Relaxed structures: P4/nmm BiOF(001) on F-43m LiAlSi(100)

5 cells of BiOF(001) on 4 of LiAlSi(100), with [2-10] along [01-1]; the film is strained by +0.2% and +0.2% in the plane and +0.0% along its normal. The learned potential PET-MAD placed the film on the substrate, for up to three pairs of terminations. DFT then relaxed up to 6 Å on each side of the interface, with the rest of the substrate held and the rest of the film rigid, and the same atoms of each slab alone.

The interface (32 Al, 30 Bi, 30 F, 32 Li, 30 O and 32 Si atoms), relaxed in r2SCAN+rVV10:
186
Lattice="0 8.3562 0 -8.3562 0 0 0 0 56" pbc="T T F"
Li -6.251 0.155 7.552
Li -2.073 4.333 7.552
Al -2.091 0.979 7.755
Al -6.269 5.157 7.755
Si -8.33 2.069 8.187
Si -4.199 2.072 8.192
Si -4.152 6.247 8.187
Si -0.021 6.25 8.192
Al -8.353 0.024 9.741
Al -4.18 0.019 9.74
Li -6.264 2.113 9.654
Al -4.175 4.202 9.741
Al -0.002 4.197 9.74
Li -2.086 6.292 9.654
Li -2.09 2.194 9.946
Li -6.268 6.372 9.946
Si -6.267 0.044 11.281
Si -6.268 4.144 11.263
Si -2.089 4.223 11.281
Si -2.089 8.322 11.263
Li -4.178 0 12.724
Li 0 0 12.724
Al -6.267 2.089 12.724
Al -2.089 2.089 12.724
Li -4.178 4.178 12.724
Li 0 4.178 12.724
Al -6.267 6.267 12.724
Al -2.089 6.267 12.724
Si -4.178 2.089 14.201
Si 0 2.089 14.201
Si -4.178 6.267 14.201
Si 0 6.267 14.201
Al -4.178 0 15.678
Al 0 0 15.678
Li -6.267 2.089 15.678
Li -2.089 2.089 15.678
Al -4.178 4.178 15.678
Al 0 4.178 15.678
Li -6.267 6.267 15.678
Li -2.089 6.267 15.678
Si -6.267 0 17.156
Si -2.089 0 17.156
Si -6.267 4.178 17.156
Si -2.089 4.178 17.156
Li -4.178 0 18.633
Li 0 0 18.633
Al -6.267 2.089 18.633
Al -2.089 2.089 18.633
Li -4.178 4.178 18.633
Li 0 4.178 18.633
Al -6.267 6.267 18.633
Al -2.089 6.267 18.633
Si -4.178 2.089 20.11
Si 0 2.089 20.11
Si -4.178 6.267 20.11
Si 0 6.267 20.11
Al -4.178 0 21.587
Al 0 0 21.587
Li -6.267 2.089 21.587
Li -2.089 2.089 21.587
Al -4.178 4.178 21.587
Al 0 4.178 21.587
Li -6.267 6.267 21.587
Li -2.089 6.267 21.587
Si -6.267 0 23.064
Si -2.089 0 23.064
Si -6.267 4.178 23.064
Si -2.089 4.178 23.064
Li -4.178 0 24.542
Li 0 0 24.542
Al -6.267 2.089 24.542
Al -2.089 2.089 24.542
Li -4.178 4.178 24.542
Li 0 4.178 24.542
Al -6.267 6.267 24.542
Al -2.089 6.267 24.542
Si -4.169 2.104 26.01
Si -8.305 6.266 26.022
Si -4.194 6.265 26.005
Si -0.042 2.08 26.073
Li -6.302 2.054 27.314
Li -2.029 6.283 27.358
Al -4.093 0.017 27.503
Li -6.21 6.287 27.526
Li -2.14 2.125 27.593
Al -4.218 4.192 27.556
Al -0.072 4.201 27.554
Al -8.276 8.313 27.591
Si -2.012 8.31 29.006
Si -6.373 4.321 29.113
Si -2.212 4.283 29.068
Si -6.063 8.216 29.138
Al -3.399 6.419 29.617
Al -5.706 2.15 29.746
Li -0.25 6.058 29.688
Li -2.579 2.036 30.241
F -4.354 2.476 30.843
F -3.816 6.435 31.365
F -0.282 5.607 31.497
F -7.582 0.052 31.801
F -2.014 1.673 31.903
Bi -6.395 5.837 32.355
Bi -8.041 2.401 32.518
Bi -2.908 4.15 32.535
Bi -1.255 7.599 32.518
Bi -4.619 0.686 32.658
O -6.313 1.669 33.724
O -7.176 4.192 33.651
O -4.673 4.981 33.682
O -3.826 2.467 33.795
O -1.288 3.343 33.84
O -2.135 5.816 33.813
O -7.99 6.7 33.835
O -0.487 0.88 33.945
O -5.48 7.466 33.897
O -2.99 8.309 33.994
Bi -5.511 3.306 35.081
Bi -0.394 5.025 35.08
Bi -3.833 6.528 35.086
Bi -2.198 1.7 35.152
Bi -7.191 8.306 35.153
F -4.726 1.108 36.002
F -7.831 2.603 35.956
F -3.116 4.113 35.952
F -6.392 5.827 35.968
F -1.08 7.483 36.018
F -7.135 0.013 37.844
F -2.121 1.684 37.844
F -5.464 3.355 37.844
F -0.45 5.027 37.844
F -3.793 6.698 37.844
Bi -4.627 0.851 38.696
Bi -7.97 2.522 38.696
Bi -2.956 4.193 38.696
Bi -6.299 5.864 38.696
Bi -1.285 7.536 38.696
O -2.956 0.014 39.991
O -0.449 0.85 39.991
O -6.299 1.686 39.991
O -3.792 2.521 39.991
O -1.285 3.357 39.991
O -7.134 4.192 39.991
O -4.628 5.028 39.991
O -2.121 5.864 39.991
O -7.97 6.699 39.991
O -5.463 7.535 39.991
Bi -7.137 0.016 41.286
Bi -2.123 1.687 41.286
Bi -5.466 3.358 41.286
Bi -0.452 5.03 41.286
Bi -3.794 6.701 41.286
F -4.624 0.847 42.139
F -7.967 2.518 42.139
F -2.953 4.189 42.139
F -6.296 5.861 42.139
F -1.282 7.532 42.139
F -7.22 0.054 44.008
F -2.206 1.725 44.008
F -5.549 3.396 44.008
F -0.535 5.068 44.008
F -3.878 6.739 44.008
Bi -4.56 0.821 44.881
Bi -7.902 2.492 44.881
Bi -2.888 4.164 44.881
Bi -6.231 5.835 44.881
Bi -1.217 7.506 44.881
O -2.933 0.006 46.162
O -0.419 0.84 46.172
O -6.276 1.677 46.162
O -3.762 2.511 46.172
O -1.262 3.349 46.162
O -7.104 4.183 46.172
O -4.604 5.02 46.162
O -2.091 5.854 46.172
O -7.947 6.691 46.162
O -5.433 7.525 46.172
Bi -2.005 1.59 47.472
Bi -5.348 3.261 47.472
Bi -0.334 4.932 47.472
Bi -3.676 6.604 47.472
Bi -7.019 8.275 47.472
F -4.809 1.016 48.296
F -8.151 2.688 48.296
F -3.137 4.359 48.296
F -6.48 6.03 48.296
F -1.466 7.701 48.296

The strained slab of P4/nmm BiOF(001) alone (30 Bi, 30 F and 30 O atoms), relaxed in r2SCAN+rVV10:
90
Lattice="0 8.3562 0 -8.3562 0 0 0 0 30.24" pbc="T T F"
F -1.849 1.641 6.829
F -5.312 3.678 6.823
F -7.4 0.154 6.855
F -0.326 5.256 6.853
F -3.695 6.482 6.855
Bi -8.122 2.406 7.627
Bi -3.083 4.305 7.631
Bi -6.384 5.779 7.649
Bi -1.258 7.511 7.646
Bi -4.667 0.84 7.728
O -2.99 0.03 8.931
O -6.323 1.688 8.922
O -3.832 2.524 8.917
O -1.3 3.352 8.95
O -5.482 7.551 8.931
O -0.482 0.851 8.992
O -7.147 4.209 8.955
O -4.642 5.044 8.992
O -2.136 5.872 8.978
O -7.989 6.715 8.98
Bi -2.175 1.712 10.235
Bi -5.535 3.329 10.232
Bi -0.508 4.996 10.238
Bi -3.836 6.723 10.247
Bi -7.17 8.34 10.271
F -4.632 0.871 11.08
F -7.892 2.564 11.1
F -2.884 4.154 11.101
F -6.236 6.005 11.104
F -1.241 7.591 11.116
F -7.134 0.026 12.987
F -2.12 1.697 12.987
F -5.463 3.368 12.987
F -0.449 5.039 12.987
F -3.791 6.711 12.987
Bi -4.626 0.864 13.839
Bi -7.969 2.535 13.839
Bi -2.955 4.206 13.839
Bi -6.298 5.877 13.839
Bi -1.284 7.548 13.839
O -2.955 0.027 15.134
O -0.448 0.863 15.134
O -6.298 1.698 15.134
O -3.791 2.534 15.134
O -1.284 3.37 15.134
O -7.133 4.205 15.134
O -4.626 5.041 15.134
O -2.119 5.877 15.134
O -7.969 6.712 15.134
O -5.462 7.548 15.134
Bi -7.136 0.029 16.43
Bi -2.122 1.7 16.43
Bi -5.464 3.371 16.43
Bi -0.451 5.043 16.43
Bi -3.793 6.714 16.43
F -4.623 0.86 17.282
F -7.966 2.531 17.282
F -2.952 4.202 17.282
F -6.294 5.873 17.282
F -1.281 7.545 17.282
F -7.219 0.067 19.151
F -2.205 1.738 19.151
F -5.548 3.409 19.151
F -0.534 5.08 19.151
F -3.876 6.752 19.151
Bi -4.558 0.834 20.025
Bi -7.901 2.505 20.025
Bi -2.887 4.177 20.025
Bi -6.23 5.848 20.025
Bi -1.216 7.519 20.025
O -2.932 0.019 21.306
O -0.418 0.853 21.315
O -6.275 1.69 21.306
O -3.761 2.524 21.315
O -1.261 3.361 21.306
O -7.103 4.195 21.315
O -4.603 5.033 21.306
O -2.089 5.867 21.315
O -7.946 6.704 21.306
O -5.432 7.538 21.315
Bi -2.004 1.603 22.615
Bi -5.346 3.274 22.615
Bi -0.333 4.945 22.615
Bi -3.675 6.616 22.615
Bi -7.018 8.288 22.615
F -4.808 1.029 23.439
F -8.15 2.7 23.439
F -3.136 4.372 23.439
F -6.479 6.043 23.439
F -1.465 7.714 23.439

The interface (32 Al, 30 Bi, 30 F, 32 Li, 30 O and 32 Si atoms), relaxed in r2SCAN+rVV10:
186
Lattice="0 8.3562 0 -8.3562 0 0 0 0 56" pbc="T T F"
Si -4.188 2.089 6.788
Si -0.01 6.267 6.788
Li -6.53 2.086 8.082
Li -1.831 2.086 8.065
Li -6.009 6.264 8.065
Li -2.352 6.264 8.082
Al -4.179 0.592 8.626
Al -4.179 3.585 8.621
Al -0.001 4.77 8.626
Al -0.001 7.763 8.621
Si -6.269 -0.001 9.908
Si -2.09 0 9.907
Si -6.268 4.178 9.907
Si -2.091 4.177 9.908
Li -0.001 0.028 11.415
Al -6.266 2.087 11.352
Al -2.091 2.089 11.352
Li -4.179 4.206 11.415
Li -0.001 4.151 11.416
Al -6.269 6.267 11.352
Al -2.088 6.265 11.352
Li -4.179 8.329 11.416
Si -4.178 2.089 12.858
Si 0 2.089 12.858
Si -4.178 6.267 12.858
Si 0 6.267 12.858
Al -4.178 0 14.335
Al 0 0 14.335
Li -6.267 2.089 14.335
Li -2.089 2.089 14.335
Al -4.178 4.178 14.335
Al 0 4.178 14.335
Li -6.267 6.267 14.335
Li -2.089 6.267 14.335
Si -6.267 0 15.813
Si -2.089 0 15.813
Si -6.267 4.178 15.813
Si -2.089 4.178 15.813
Li -4.178 0 17.29
Li 0 0 17.29
Al -6.267 2.089 17.29
Al -2.089 2.089 17.29
Li -4.178 4.178 17.29
Li 0 4.178 17.29
Al -6.267 6.267 17.29
Al -2.089 6.267 17.29
Si -4.178 2.089 18.767
Si 0 2.089 18.767
Si -4.178 6.267 18.767
Si 0 6.267 18.767
Al -4.178 0 20.244
Al 0 0 20.244
Li -6.267 2.089 20.244
Li -2.089 2.089 20.244
Al -4.178 4.178 20.244
Al 0 4.178 20.244
Li -6.267 6.267 20.244
Li -2.089 6.267 20.244
Si -6.267 0 21.721
Si -2.089 0 21.721
Si -6.267 4.178 21.721
Si -2.089 4.178 21.721
Li -4.178 0 23.199
Li 0 0 23.199
Al -6.267 2.089 23.199
Al -2.089 2.089 23.199
Li -4.178 4.178 23.199
Li 0 4.178 23.199
Al -6.267 6.267 23.199
Al -2.089 6.267 23.199
Si -4.178 2.089 24.676
Si 0 2.089 24.676
Si -4.178 6.267 24.676
Si 0 6.267 24.676
Li -6.273 2.071 26.136
Al -0.004 4.185 26.142
Li -6.295 6.273 26.095
Li -2.053 6.276 26.139
Al -0.003 0.003 26.172
Li -2.086 2.073 26.172
Al -4.165 4.189 26.189
Al -4.166 8.339 26.206
Si -6.283 4.154 27.603
Si -6.294 0.008 27.664
Si -2.049 0.007 27.734
Si -2.061 4.164 27.652
Al -5.719 6.219 28.803
Al -2.679 6.205 28.903
Al -6.255 2.106 29.069
Al -1.975 2.132 29.148
Li -8.32 4.104 29.205
Li -8.32 7.776 29.333
Li -4.129 0.309 29.648
Si -8.244 1.646 30.524
Li -4.28 3.744 30.648
Si -4.279 6.333 30.633
F -8.05 2.433 32.085
F -4.362 3.468 32.426
F -0.981 5.857 32.581
F -6.532 7.21 32.633
F -2.869 0.603 32.734
Bi -5.221 1.395 33.396
Bi -2.015 3.047 33.435
Bi -6.974 4.87 33.391
Bi -3.546 6.532 33.412
Bi -0.253 8.005 33.36
O -6.138 3.087 34.593
O -0.269 3.944 34.627
O -5.3 5.609 34.62
O -6.989 0.596 34.676
O -1.13 1.477 34.709
O -3.646 2.241 34.709
O -2.776 4.715 34.694
O -4.465 8.128 34.744
O -7.801 6.41 34.755
O -1.889 7.286 34.83
Bi -2.72 0.636 36.011
Bi -7.757 2.245 35.96
Bi -4.515 3.982 35.98
Bi -1.122 5.525 35.979
Bi -6.123 7.311 35.997
F -5.428 1.423 36.84
F -6.847 4.756 36.818
F -3.733 6.291 36.825
F -1.998 3.099 36.856
F -0.221 8.279 36.876
F -2.776 0.625 38.722
F -7.789 2.296 38.722
F -4.447 3.967 38.722
F -1.104 5.638 38.722
F -6.118 7.31 38.722
Bi -5.283 1.463 39.573
Bi -1.941 3.134 39.573
Bi -6.954 4.805 39.573
Bi -3.612 6.476 39.573
Bi -0.27 8.148 39.573
O -6.954 0.626 40.869
O -1.105 1.462 40.868
O -3.612 2.297 40.869
O -6.119 3.133 40.868
O -0.269 3.969 40.869
O -2.776 4.804 40.868
O -5.283 5.64 40.869
O -7.79 6.476 40.868
O -1.94 7.311 40.869
O -4.448 8.147 40.868
Bi -2.774 0.628 42.164
Bi -7.787 2.299 42.164
Bi -4.445 3.97 42.164
Bi -1.103 5.642 42.164
Bi -6.116 7.313 42.164
F -5.286 1.459 43.016
F -1.944 3.13 43.016
F -6.958 4.801 43.016
F -3.615 6.473 43.016
F -0.273 8.144 43.016
F -2.691 0.666 44.886
F -7.704 2.337 44.886
F -4.362 4.008 44.886
F -1.019 5.68 44.886
F -6.033 7.351 44.886
Bi -5.351 1.433 45.759
Bi -2.009 3.104 45.759
Bi -7.022 4.776 45.759
Bi -3.68 6.447 45.759
Bi -0.337 8.118 45.759
O -6.977 0.618 47.04
O -1.135 1.452 47.049
O -3.635 2.289 47.04
O -6.149 3.123 47.049
O -0.292 3.961 47.04
O -2.806 4.795 47.049
O -5.306 5.632 47.04
O -7.82 6.466 47.049
O -1.964 7.303 47.04
O -4.478 8.137 47.049
Bi -2.892 0.53 48.349
Bi -7.906 2.202 48.349
Bi -4.563 3.873 48.349
Bi -1.221 5.544 48.349
Bi -6.234 7.215 48.349
F -5.102 1.628 49.174
F -1.759 3.3 49.174
F -6.773 4.971 49.174
F -3.431 6.642 49.174
F -0.088 8.313 49.174
